Relaxed surfaces of Li2SnTeO6 (Pnn2)

Miller indices refer to the conventional cell with roughly a = 5.2 Å, b = 4.9 Å, c = 8.5 Å. A slab's termination, or an adsorbate's site, needn't be the most stable one. Unless it was free, the lattice is the bulk crystal's, which may come from another functional.

A (010) slab (12 Li, 36 O, 6 Sn and 6 Te atoms), relaxed in r2SCAN+rVV10:
60
Lattice="5.1938 0 0 0 8.5248 0 0 0 28.7597" pbc="T T F"
O 4.255 0.687 7.3
O 1.834 2.181 7.274
O 1.695 7.813 7.382
Li 0.145 2.501 8.064
Te 2.596 0.853 8.235
Li 2.479 6.195 8.446
Sn 0.04 7.904 8.517
O 3.404 7.798 9.289
O 1.079 0.762 9.505
O 3.524 2.019 9.501
O 0.793 6.287 9.473
O 3.565 4.965 9.624
O 0.81 3.594 9.662
Li 5.149 1.75 10.723
Sn 2.585 3.389 10.657
Te 5.172 5.024 10.685
Li 2.66 6.896 10.814
O 4.33 3.625 11.726
O 1.619 4.997 11.676
O 4.362 6.366 11.807
O 4.205 0.74 12.139
O 1.754 2.136 12.059
O 1.749 7.886 12.146
Sn 5.179 7.691 13.148
Te 2.585 0.802 13.163
Li 5.189 2.639 13.163
Li 2.518 5.832 13.186
O 0.968 0.723 14.19
O 3.43 7.884 14.175
O 3.432 2.078 14.336
O 0.836 6.34 14.423
O 0.833 3.621 14.585
O 3.565 4.986 14.57
Li 5.115 1.57 15.574
Sn 2.582 3.429 15.612
Te 5.181 5.064 15.596
Li 2.592 6.901 15.596
O 4.346 3.624 16.614
O 1.609 5.002 16.621
O 4.351 6.398 16.701
O 1.765 2.104 16.952
O 1.734 7.888 17.034
O 4.216 0.735 17.083
Li 0.063 2.634 17.945
Li 2.552 6.013 18.037
Te 2.575 0.761 18.074
Sn 5.181 7.651 18.102
O 0.969 0.702 19.136
O 3.407 7.856 19.098
O 3.39 2.024 19.286
O 3.676 5.024 19.255
O 0.927 6.282 19.258
O 0.808 3.536 19.47
Sn 2.637 3.642 20.243
Li 5.076 1.932 20.313
Te 5.193 5.116 20.524
Li 2.742 6.763 20.695
O 4.291 3.551 21.378
O 1.658 4.949 21.46
O 4.431 6.444 21.486

A (012) slab (16 Li, 48 O, 8 Sn and 8 Te atoms), relaxed in r2SCAN+rVV10 with the first 29 atoms held:
80
Lattice="5.1938 0 0 0 12.956 0 0 0 26.8117" pbc="T T F"
Sn 2.597 4.098 11.143
Li 2.597 7.562 11.4
O 0.978 12.671 11.391
O 3.575 5.9 11.647
O 4.356 3.456 11.955
Li 0 1.73 12.14
O 1.759 9.63 12.22
Te 0 5.168 12.367
O 3.439 0.523 12.493
O 0.842 6.884 12.595
Sn 0 8.74 12.748
O 1.619 4.357 12.995
Li 0 12.203 13.005
O 4.215 10.541 13.252
O 3.435 8.097 13.559
Li 2.597 6.372 13.745
O 0.838 1.316 13.824
Te 2.597 9.809 13.972
O 4.351 5.164 14.098
O 1.755 11.525 14.2
Sn 2.597 0.425 14.352
Li 2.597 3.889 14.61
O 0.978 8.998 14.6
O 3.575 2.226 14.857
O 4.356 12.738 15.164
Li 0 11.013 15.35
O 1.759 5.957 15.429
Te 0 1.494 15.577
O 3.439 9.805 15.703
O 3.069 2.787 6.693
O 2.442 5.879 7.008
O 1.023 8.599 7.378
Li 3.275 0.955 7.634
Te 2.353 4.125 7.645
O 4.334 12.418 7.728
Sn 2.665 7.695 8.023
O 0.627 3.861 8.119
Li 2.925 11.279 8.14
O 3.694 9.469 8.246
O 4.429 7.072 8.703
O 1.815 0.387 8.986
Li 5.003 5.374 9.111
Te 0.099 8.815 9.1
O 3.363 4.263 9.218
O 0.949 10.492 9.385
Sn 0.031 12.407 9.431
Li 0.106 2.828 9.817
O 1.645 7.83 9.771
O 4.196 1.299 10.006
O 3.485 11.77 10.407
O 0.843 4.992 10.604
Li 2.613 10.157 10.645
Te 2.616 0.501 10.762
O 4.402 8.816 10.811
O 1.759 2.268 10.904
O 0.848 3.205 15.772
Sn 5.191 5.064 15.998
O 1.622 0.661 16.187
Li 0.151 8.334 16.213
O 4.2 6.861 16.44
O 3.413 4.384 16.717
Li 2.576 2.675 16.893
O 0.905 10.749 16.959
Te 2.592 6.123 17.233
O 4.415 1.517 17.313
O 1.754 7.897 17.389
Sn 2.607 9.714 17.619
Li 2.756 0.423 17.847
O 0.942 5.326 17.814
O 3.565 11.584 17.981
O 2.096 2.113 18.631
O 4.344 9.223 18.566
Te 0.043 10.95 18.62
Li 5.054 6.795 18.714
O 3.327 6.017 18.914
Sn 0.278 1.736 19.079
O 0.476 12.624 19.347
Li 3.08 3.792 19.422
O 1.531 10.112 19.392
O 4.442 2.811 20.209

A (010) slab (20 Li, 60 O, 10 Sn and 10 Te atoms), relaxed in r2SCAN+rVV10 with the first 40 atoms held:
100
Lattice="5.1938 0 0 0 8.5248 0 0 0 38.5159" pbc="T T F"
O 0.842 6.364 14.457
O 0.838 3.626 14.581
O 3.575 5.002 14.575
Li 0 1.647 15.599
Sn 2.597 3.437 15.599
Te 0 5.063 15.599
Li 2.597 6.892 15.599
O 4.356 3.626 16.618
O 1.619 5.002 16.624
O 4.351 6.364 16.742
O 1.755 2.101 16.896
O 4.215 0.74 17.014
O 1.759 7.888 17.02
Te 2.597 0.8 18.038
Li 0 2.63 18.038
Li 2.597 5.91 18.038
Sn 0 7.7 18.038
O 0.978 0.74 19.063
O 3.435 7.888 19.057
O 3.439 2.101 19.181
O 0.842 6.364 19.335
O 0.838 3.626 19.459
O 3.575 5.002 19.453
Li 0 1.647 20.478
Sn 2.597 3.437 20.478
Te 0 5.063 20.478
Li 2.597 6.892 20.478
O 4.356 3.626 21.496
O 1.619 5.002 21.502
O 4.351 6.364 21.62
O 1.755 2.101 21.774
O 4.215 0.74 21.892
O 1.759 7.888 21.898
Te 2.597 0.8 22.917
Li 0 2.63 22.917
Li 2.597 5.91 22.917
Sn 0 7.7 22.917
O 0.978 0.74 23.941
O 3.435 7.888 23.935
O 3.439 2.101 24.059
O 4.265 0.694 7.303
O 1.842 2.189 7.276
O 1.704 7.82 7.387
Li 0.154 2.509 8.07
Te 2.605 0.862 8.238
Li 2.488 6.204 8.454
Sn 0.05 7.913 8.522
O 3.414 7.808 9.294
O 1.089 0.772 9.508
O 3.534 2.031 9.502
O 0.804 6.298 9.484
O 3.575 4.978 9.634
O 0.82 3.606 9.666
Li 5.16 1.758 10.725
Sn 2.594 3.397 10.661
Te 5.183 5.033 10.694
Li 2.671 6.905 10.818
O 4.34 3.632 11.73
O 1.629 5.004 11.686
O 4.372 6.371 11.822
O 4.215 0.741 12.138
O 1.761 2.137 12.053
O 1.757 7.888 12.153
Te 2.595 0.809 13.164
Li 0.001 2.634 13.161
Li 2.542 5.858 13.18
Sn 5.189 7.703 13.159
O 0.979 0.739 14.19
O 3.436 7.889 14.179
O 3.447 2.098 14.315
O 0.85 6.361 24.201
O 0.839 3.626 24.337
O 3.576 5.001 24.326
Li 5.139 1.596 25.335
Sn 2.592 3.441 25.357
Te 5.192 5.072 25.352
Li 2.598 6.896 25.354
O 4.354 3.625 26.363
O 1.618 5.004 26.378
O 4.358 6.4 26.463
O 1.776 2.109 26.694
O 4.226 0.742 26.83
O 1.744 7.894 26.786
Li 0.074 2.643 27.698
Te 2.586 0.771 27.822
Li 2.563 6.021 27.79
Sn 5.191 7.66 27.855
O 0.978 0.715 28.882
O 3.417 7.868 28.85
O 3.401 2.036 29.032
O 3.685 5.035 29.008
O 0.937 6.293 29.014
O 0.817 3.546 29.222
Sn 2.647 3.65 29.994
Li 5.084 1.942 30.062
Te 0.008 5.125 30.278
Li 2.751 6.772 30.446
O 4.301 3.558 31.129
O 1.668 4.956 31.213
O 4.439 6.451 31.24
